Relaxed point defects in CdBe4Te5 (Pmn21)

Each is one defect in a periodic cell, named by the atoms that it adds and removes. Nearby atoms may have rearranged, and its site needn't be the most stable one. Unless it was free, the lattice is the bulk crystal's, which may come from another functional.

One interstitial H atom (Be32Cd8HTe40, charge +1), loosely relaxed in r2SCAN+rVV10:
81
Lattice="-8.1534 0 5.76 8.1534 0 5.76 0 20.8409 0" pbc="T T T"
Te -0.066 19.466 0.941
Te -0.036 7.464 1.436
Te -0.02 11.393 1.432
Te -0.011 15.343 1.437
Te -0.043 3.611 1.476
Be -2.08 3.551 2.825
Be 2.006 3.569 2.805
Be -2.074 7.44 2.849
Be 2.003 7.443 2.849
Be -2.057 11.372 2.847
Be 2.021 11.371 2.845
Be -2.045 15.29 2.839
Be 2.035 15.281 2.818
Cd -1.977 19.617 3.073
Cd 2.291 19.653 3.266
Te -2.091 1.382 3.953
Te 1.937 1.417 3.979
Te -2.077 5.468 4.33
Te 1.998 5.469 4.33
Te 6.071 5.464 4.331
Te -2.067 9.408 4.313
Te 2.011 9.409 4.314
Te 6.088 9.403 4.313
Te -2.049 13.341 4.314
Te 2.025 13.343 4.312
Te 6.101 13.331 4.315
Te -6.119 17.216 4.33
Te 6.089 17.186 4.309
Te -2.043 17.194 4.372
Te 2.025 17.171 4.371
Be -4.12 5.517 5.714
Be -0.041 5.512 5.72
Be 4.038 5.51 5.721
Be -4.104 9.423 5.727
Be -0.027 9.423 5.727
Be 4.051 9.422 5.728
Be -4.09 13.352 5.726
Be -0.01 13.355 5.731
Be 4.066 13.355 5.731
Be -4.103 17.26 5.715
Be -0.017 17.254 5.732
Be 4.088 17.253 5.714
Cd -4.158 1.242 5.792
Cd 4.022 1.233 5.814
Cd -0.102 1.235 5.863
Te 0.034 19.44 6.801
Te 4.244 19.444 6.802
H -6.47 19.522 6.81
Te -4.104 19.456 6.824
Te -4.12 3.609 7.222
Te -0.041 3.617 7.25
Te 4.037 3.603 7.238
Te -4.113 7.461 7.196
Te -0.038 7.461 7.196
Te 4.039 7.459 7.197
Te -4.096 11.39 7.191
Te -0.02 11.388 7.191
Te 4.056 11.39 7.192
Te -4.086 15.33 7.197
Te -0.003 15.325 7.212
Te 4.074 15.332 7.209
Be -2.086 3.549 8.581
Be 2.004 3.535 8.593
Be -2.075 7.436 8.611
Be 2.001 7.437 8.609
Be -2.057 11.365 8.607
Be 2.019 11.368 8.608
Be -2.047 15.265 8.585
Be 2.037 15.284 8.603
Cd 2.132 19.576 8.607
Cd -1.99 19.583 8.666
Te -2.146 1.353 9.642
Te 1.995 1.331 9.655
Te 1.997 5.464 10.089
Te 2.01 9.405 10.073
Te 2.026 13.335 10.075
Be -0.03 17.219 11.405
Cd -0.088 1.326 11.455
Be -0.041 5.517 11.477
Be -0.026 9.425 11.487
Be -0.012 13.354 11.488

One interstitial H atom (Be32Cd8HTe40, charge -1), loosely relaxed in r2SCAN+rVV10:
81
Lattice="-8.1534 0 5.76 8.1534 0 5.76 0 20.8409 0" pbc="T T T"
Te 0.018 19.472 1.043
Te 0.004 3.572 1.45
Te 0 7.49 1.433
Te 0.005 11.426 1.453
Te 0.005 15.369 1.472
Be -2.04 3.546 2.791
Be 2.04 3.505 2.791
Be -2.041 7.443 2.84
Be 2.037 7.47 2.833
Be -2.037 11.405 2.861
Be 2.045 11.403 2.862
Be -2.037 15.325 2.863
Be 2.043 15.329 2.869
Cd -2.036 19.603 2.886
Cd 2.053 19.635 2.901
Te -2.036 1.368 3.9
Te 2.033 1.371 3.955
Te -2.041 5.469 4.3
Te 2.088 5.469 4.251
Te -2.04 9.43 4.306
Te 2.059 9.437 4.313
Te -6.119 13.368 4.338
Te -2.039 13.364 4.337
Te 2.042 13.367 4.338
Te 6.115 13.37 4.332
Te -6.114 17.249 4.355
Te -2.035 17.237 4.352
Te 2.04 17.248 4.353
Te 6.117 17.204 4.385
Te 6.11 5.469 4.457
Be -4.167 5.509 5.631
Be 0.089 5.507 5.63
Cd 4.2 1.21 5.688
Cd 8.029 1.216 5.692
Be -8.126 5.51 5.741
Be 4.046 5.51 5.743
Be -4.086 9.456 5.716
Be 0.009 9.457 5.715
Be 4.134 9.47 5.722
Be 8.094 9.47 5.72
Be -4.076 17.3 5.712
Be 0.005 17.301 5.713
Be 4.072 17.303 5.726
Cd -4.048 1.165 5.789
Cd -0.028 1.171 5.789
Be -4.077 13.39 5.76
Be 0.002 13.389 5.76
Be 4.082 13.396 5.759
Be 8.149 13.396 5.758
Te -4.031 19.429 6.847
Te -0.04 19.433 6.847
Te 4.06 19.471 6.806
Te -4.139 3.595 7.138
Te 0.06 3.595 7.139
Te -4.148 7.468 7.119
Te 0.067 7.469 7.115
Te 4.07 3.568 7.206
Te 4.069 7.49 7.195
Te -4.071 11.414 7.204
Te -0.01 11.413 7.206
Te 4.071 11.427 7.215
Te -4.076 15.368 7.226
Te 0.001 15.368 7.225
Te 4.073 15.37 7.231
H -2.041 5.543 7.323
Be -2.04 4.349 8.099
Be -2.039 6.721 8.131
Be 2.036 3.505 8.552
Be 2.034 7.471 8.594
Be 2.031 11.404 8.621
Be -2.036 15.321 8.626
Be 2.038 15.33 8.629
Be -2.039 11.37 8.674
Cd 2.024 19.637 8.665
Cd -2.035 19.621 8.812
Te -2.036 1.403 9.511
Te 2.038 1.372 9.718
Te 1.987 5.47 10.011
Te -2.041 9.413 10.068
Te 2.015 9.439 10.074
Be 0.008 17.301 11.487

One interstitial H atom (Be32Cd8HTe40, atomic moments summing to 0.5 μB), loosely relaxed in r2SCAN+rVV10:
81
Lattice="-8.1534 0 5.76 8.1534 0 5.76 0 20.8409 0" pbc="T T T"
Te -0.032 19.41 1.136
H 1.723 19.444 1.281
Te -0.027 3.596 1.434
Te -0.031 7.463 1.437
Te -0.033 11.388 1.433
Te -0.03 15.329 1.427
Be -2.051 3.553 2.803
Be 2.005 3.561 2.822
Be -2.07 11.37 2.85
Be -2.056 15.276 2.83
Be 2.004 15.284 2.831
Be -2.067 7.442 2.854
Be 2.01 7.444 2.853
Be 2.008 11.372 2.851
Cd -2.166 19.625 3.089
Cd 3.149 19.649 3.609
Te 1.892 1.337 3.789
Te -2.059 1.417 3.95
Te -2.067 5.474 4.321
Te 2.009 5.481 4.325
Te 6.086 5.48 4.325
Te -2.067 9.409 4.315
Te 2.008 9.411 4.314
Te 6.086 9.408 4.314
Te -2.067 13.327 4.314
Te 2.008 13.33 4.31
Te 6.08 13.322 4.313
Te 1.976 17.188 4.323
Te 6.08 17.171 4.324
Te -2.054 17.164 4.352
Cd -4.148 1.337 5.746
Cd 3.94 1.347 5.696
Be -4.104 5.52 5.719
Be -0.027 5.508 5.713
Be 4.047 5.52 5.722
Be -4.105 9.43 5.729
Be -0.028 9.422 5.733
Be 4.048 9.428 5.73
Be -4.107 13.364 5.732
Be -0.027 13.356 5.728
Be 4.045 13.361 5.733
Be -4.121 17.229 5.657
Be 4.031 17.225 5.692
Be -0.026 17.284 5.714
Cd -0.004 1.167 5.814
Cd 8.085 1.173 5.781
Te -4.192 19.489 6.566
Te 4.178 19.497 6.71
Te -0.028 19.427 6.886
Te -0.022 3.594 7.2
Te 4.038 3.63 7.243
Te -4.107 7.474 7.194
Te -0.033 7.46 7.197
Te 4.048 7.472 7.196
Te -4.11 11.391 7.191
Te -0.032 11.386 7.194
Te 4.044 11.389 7.192
Te -4.111 15.335 7.202
Te -0.033 15.326 7.193
Te 4.046 15.325 7.217
Te -4.102 3.642 7.251
Be 1.992 3.544 8.585
Be -2.043 3.553 8.581
Be -2.069 7.442 8.614
Be 2.009 7.437 8.613
Be -2.071 11.367 8.61
Be 2.008 11.368 8.611
Be -2.061 15.271 8.593
Be 1.993 15.271 8.594
Cd -2.189 19.593 8.622
Cd 2.168 19.586 8.633
Te -2.087 1.393 9.663
Te 1.965 1.36 9.654
Te 2.008 5.473 10.086
Te 2.007 9.405 10.073
Te 2.007 13.324 10.075
Te 1.987 17.191 10.07
Be -0.051 17.268 11.432
Be -0.03 5.513 11.473
Be -0.028 9.423 11.493
Be -0.033 13.356 11.487
